Relaxed surfaces of YAlC (Cmcm)

Miller indices refer to the conventional cell with roughly a = 3.4 Å, b = 11.4 Å, c = 5.0 Å. A slab's termination, or an adsorbate's site, needn't be the most stable one. Unless it was free, the lattice is the bulk crystal's, which may come from another functional.

A (010) slab (4 Al, 4 C and 4 Y atoms), relaxed in r2SCAN:
12
Lattice="3.4041 0 0 0 5.0471 0 0 0 25.1217" pbc="T T F"
Al 0 1.262 7.691
C 1.702 1.262 8.801
Y 1.702 3.785 8.809
Y 0 1.262 10.633
C 0 3.785 10.576
Al 1.702 3.785 11.736
Al 1.702 1.262 13.386
C 0 1.262 14.546
Y 0 3.785 14.489
Y 1.702 1.262 16.313
C 1.702 3.785 16.32
Al 0 3.785 17.431

A (010) slab with H added as an adsorbate (8 Al, 8 C, 1 H and 8 Y atoms), relaxed in r2SCAN with the first 12 atoms held:
25
Lattice="3.4041 5.0471 0 -3.4041 5.0471 0 0 0 25.1217" pbc="T T F"
Al 0 1.262 6.441
Al 0 6.309 6.441
Y -1.702 3.785 7.559
Y 1.702 3.785 7.559
C -1.702 6.309 7.551
C 1.702 6.309 7.551
C 0 3.785 9.326
C 0 8.832 9.326
Y 0 1.262 9.383
Y 0 6.309 9.383
Al -1.702 3.785 10.486
Al 1.702 3.785 10.486
Al -1.704 6.28 12.132
Al 1.71 6.281 12.133
Y 0.002 3.76 13.235
Y 0.003 8.796 13.192
C 0.003 1.225 13.305
C 0.003 6.282 13.301
C -1.681 3.763 15.092
C 1.687 3.76 15.091
Y -1.685 6.242 15.063
Y 1.691 6.241 15.064
Al 0.003 8.68 16.107
Al 0.003 3.45 16.155
H 0.005 7.01 16.589

A (010) slab with H added as an adsorbate (8 Al, 8 C, 1 H and 8 Y atoms), relaxed in r2SCAN with the first 12 atoms held:
25
Lattice="3.4041 5.0471 0 -3.4041 5.0471 0 0 0 25.1217" pbc="T T F"
Al 0 1.262 6.441
Al 0 6.309 6.441
Y -1.702 3.785 7.559
Y 1.702 3.785 7.559
C -1.702 6.309 7.551
C 1.702 6.309 7.551
C 0 3.785 9.326
C 0 8.832 9.326
Y 0 1.262 9.383
Y 0 6.309 9.383
Al -1.702 3.785 10.486
Al 1.702 3.785 10.486
Al -1.7 6.309 12.13
Al 1.7 6.309 12.13
Y 0 3.783 13.233
Y 0 8.834 13.233
C 0 1.262 13.288
C 0 6.309 13.282
C -1.702 3.785 15.1
C 1.702 3.785 15.1
Y -1.717 6.309 15.074
Y 1.717 6.309 15.074
Al 0 3.868 16.173
Al 0 8.75 16.173
H 0 1.262 16.536

A (010) slab with H added as an adsorbate (8 Al, 8 C, 1 H and 8 Y atoms), relaxed in r2SCAN with the first 12 atoms held:
25
Lattice="3.4041 5.0471 0 -3.4041 5.0471 0 0 0 25.1217" pbc="T T F"
Al 0 1.262 6.441
Al 0 6.309 6.441
Y -1.702 3.785 7.559
Y 1.702 3.785 7.559
C -1.702 6.309 7.551
C 1.702 6.309 7.551
C 0 3.785 9.326
C 0 8.832 9.326
Y 0 1.262 9.383
Y 0 6.309 9.383
Al -1.702 3.785 10.486
Al 1.702 3.785 10.486
Al -1.702 6.309 12.116
Al 1.702 6.309 12.116
Y 0 8.832 13.227
C 0 1.26 13.284
Y 0 3.785 13.266
C 0 6.311 13.284
Y -1.702 6.309 15.026
Y 1.702 6.309 15.026
C -1.707 3.785 15.101
C 1.707 3.785 15.101
Al 0 3.785 16.223
Al 0 8.832 16.168
H 0 3.785 17.811
